Relaxed surfaces of SiBe4P2Li2 (I4/mmm)

Miller indices refer to the conventional cell with roughly a = 3.6 Å, c = 17.4 Å. A slab's termination, or an adsorbate's site, needn't be the most stable one. Unless it was free, the lattice is the bulk crystal's, which may come from another functional.

A (001) slab (8 Be, 4 Li, 4 P and 2 Si atoms), relaxed in r2SCAN:
18
Lattice="3.6649 0 0 0 3.6649 0 0 0 29.4942" pbc="T T F"
Li 0 0 7.155
P 1.832 1.832 7.794
Be 1.832 0 9.093
Be 0 1.832 9.093
Si 0 0 10.439
Be 1.832 0 11.788
Be 0 1.832 11.788
P 1.832 1.832 13.059
Li 0 0 13.857
Li 1.832 1.832 15.637
P 0 0 16.436
Be 1.832 0 17.706
Be 0 1.832 17.706
Si 1.832 1.832 19.055
Be 1.832 0 20.402
Be 0 1.832 20.402
P 0 0 21.7
Li 1.832 1.832 22.339
